Relaxed structures: P-3m1 HfTe2(0001) on Im-3m W(111)

9 cells of HfTe2(0001) on 7 of W(111), with [2-1-10] along [2-31]; the film is strained by −0.6% and −0.6% in the plane and +0.6% along its normal. The learned potential PET-MAD placed the film on the substrate, for up to three pairs of terminations. DFT then relaxed up to 6 Å on each side of the interface, with the rest of the substrate held and the rest of the film rigid, and the same atoms of each slab alone.

The interface (18 Hf, 36 Te and 91 W atoms), relaxed in r2SCAN+rVV10:
145
Lattice="-2.2336 11.6064 0 -8.9346 -7.7376 0 0 0 36" pbc="T T F"
W -6.696 -3.872 6.503
W -8.93 -0.004 6.503
W -4.463 -0.004 6.503
W -11.163 3.865 6.503
W -6.696 3.865 6.503
W -2.229 3.865 6.503
W -4.463 7.734 6.503
W -8.928 -2.583 7.233
W -4.461 -2.583 7.233
W -6.694 1.285 7.233
W -2.227 1.286 7.233
W -8.928 5.154 7.233
W -4.461 5.154 7.233
W -2.227 9.023 7.233
W -8.93 -5.164 8.021
W -6.697 -1.295 8.021
W -2.229 -1.295 8.021
W -8.93 2.573 8.021
W -4.463 2.573 8.021
W -6.697 6.442 8.021
W -2.229 6.442 8.021
W -6.697 -3.871 8.991
W -8.931 -0.002 8.991
W -4.463 -0.002 8.991
W -11.164 3.867 8.991
W -6.697 3.867 8.991
W -2.23 3.867 8.991
W -4.463 7.735 8.991
W -8.932 -2.581 9.906
W -4.464 -2.581 9.906
W -6.698 1.288 9.906
W -2.231 1.288 9.906
W -8.932 5.157 9.906
W -4.464 5.156 9.906
W -2.231 9.025 9.906
W -8.933 -5.159 10.816
W -6.699 -1.29 10.816
W -2.232 -1.29 10.816
W -8.933 2.578 10.816
W -4.465 2.578 10.816
W -6.699 6.447 10.816
W -2.232 6.447 10.816
W -6.701 -3.869 11.739
W -8.935 0 11.739
W -4.467 0 11.739
W 0 0 11.739
W -6.701 3.869 11.739
W -2.234 3.869 11.739
W -4.467 7.738 11.739
W -8.925 -2.577 12.665
W -4.467 -2.574 12.67
W -6.697 1.289 12.671
W -2.236 1.289 12.672
W -8.934 5.159 12.666
W -4.47 5.154 12.666
W -2.236 9.037 12.666
W -8.927 -5.157 13.55
W -6.704 6.443 13.547
W -6.693 -1.295 13.572
W -2.231 -1.278 13.571
W -8.936 2.585 13.55
W -4.476 2.577 13.571
W -2.232 6.449 13.56
W -8.933 0.011 14.446
W -2.228 3.862 14.443
W -4.478 7.739 14.444
W -8.935 -7.724 14.497
W -6.692 -3.873 14.493
W -4.468 0.002 14.491
W -6.714 3.865 14.492
W -8.918 -2.576 15.403
W -4.452 -2.581 15.399
W -6.711 1.279 15.403
W -2.236 1.308 15.403
W -4.473 5.147 15.399
W -8.931 5.158 15.403
W -2.24 9.039 15.4
W -2.233 6.447 16.212
W -8.906 -5.147 16.26
W -6.704 -1.308 16.27
W -2.214 -1.286 16.269
W -8.953 2.599 16.262
W -4.483 2.591 16.271
W -6.705 6.424 16.253
W -8.97 0.006 17.002
W -2.208 3.893 16.996
W -4.456 7.699 17
W -6.593 -3.86 17.145
W -4.465 -0.002 17.099
W -0.05 0.076 17.14
W -6.742 3.781 17.145
Te -8.48 -4.808 19.022
Te -5.346 -1.998 19.014
Te -2.284 0.224 19.01
Te -5.751 1.775 19.004
Te -9.452 2.808 19.035
Te -6.632 5.899 19.014
Te -8.913 -1.011 19.473
Te -3.114 4.376 19.461
Te -3.603 8.259 19.468
Hf -8.924 -7.037 20.783
Hf -6.113 -4.247 20.781
Hf -7.265 3.589 20.76
Hf -3.127 -1.678 21.035
Hf -6.574 -0.294 21.017
Hf -3.661 1.987 21.007
Hf -4.581 6.146 21.141
Hf -9.758 -3.153 21.151
Hf -10.279 0.854 21.16
Te -8.94 5.153 22.487
Te -7.435 -2.535 22.657
Te -8.039 1.491 22.692
Te -1.404 2.36 22.727
Te -5.168 3.836 22.675
Te -6.188 7.777 22.721
Te -3.008 10.313 22.683
Te -2.247 6.442 22.819
Te -4.467 0.004 22.89
Te -8.188 -4.727 25.983
Te -5.21 -2.148 25.983
Te -8.932 -0.858 25.983
Te -2.231 0.431 25.983
Te -5.954 1.721 25.983
Te -9.677 3.01 25.983
Te -2.976 4.3 25.983
Te -6.699 5.59 25.983
Te -3.721 8.169 25.983
Hf -8.934 -6.886 27.742
Hf -5.955 -4.307 27.742
Hf -9.678 -3.018 27.742
Hf -2.977 -1.728 27.742
Hf -6.7 -0.438 27.742
Hf -10.423 0.851 27.742
Hf -3.722 2.141 27.742
Hf -7.444 3.43 27.742
Hf -4.466 6.01 27.742
Te -7.442 -2.581 29.507
Te -4.464 -0.002 29.507
Te -8.187 1.288 29.507
Te -1.486 2.577 29.507
Te -5.209 3.867 29.507
Te -8.931 5.156 29.507
Te -2.23 6.446 29.507
Te -5.953 7.736 29.507
Te -2.975 10.315 29.507

The strained slab of P-3m1 HfTe2(0001) alone (18 Hf and 36 Te atoms), relaxed in r2SCAN+rVV10:
54
Lattice="-2.2336 11.6064 0 -8.9346 -7.7376 0 0 0 24" pbc="T T F"
Te -8.182 -4.717 6.823
Te -5.203 -2.136 6.822
Te -8.926 -0.848 6.823
Te -2.227 0.443 6.822
Te -5.948 1.731 6.821
Te -9.673 3.021 6.82
Te -2.97 4.31 6.823
Te -6.692 5.601 6.822
Te -3.714 8.179 6.821
Hf -8.924 -6.866 8.587
Hf -5.942 -4.291 8.585
Hf -9.666 -2.999 8.587
Hf -2.965 -1.711 8.585
Hf -6.689 -0.422 8.585
Hf -10.412 0.871 8.584
Hf -3.712 2.159 8.586
Hf -7.435 3.449 8.585
Hf -4.451 6.026 8.585
Te -7.438 -2.568 10.344
Te -4.457 0.012 10.344
Te -8.181 1.303 10.346
Te -1.481 2.591 10.345
Te -5.203 3.881 10.344
Te -8.927 5.171 10.345
Te -2.224 6.462 10.345
Te -5.946 7.749 10.344
Te -2.97 10.329 10.345
Te -8.171 -4.717 13.656
Te -5.192 -2.137 13.656
Te -8.915 -0.848 13.656
Te -2.214 0.442 13.656
Te -5.937 1.731 13.656
Te -9.66 3.021 13.656
Te -2.959 4.311 13.656
Te -6.682 5.6 13.656
Te -3.703 8.179 13.656
Hf -8.916 -6.876 15.415
Hf -5.938 -4.296 15.415
Hf -9.661 -3.007 15.415
Hf -2.96 -1.717 15.415
Hf -6.683 -0.428 15.415
Hf -10.405 0.862 15.415
Hf -3.704 2.151 15.415
Hf -7.427 3.441 15.415
Hf -4.449 6.02 15.415
Te -7.425 -2.57 17.179
Te -4.447 0.009 17.179
Te -8.17 1.298 17.179
Te -1.469 2.588 17.179
Te -5.191 3.878 17.179
Te -8.914 5.167 17.179
Te -2.213 6.457 17.179
Te -5.936 7.746 17.179
Te -2.958 10.326 17.179
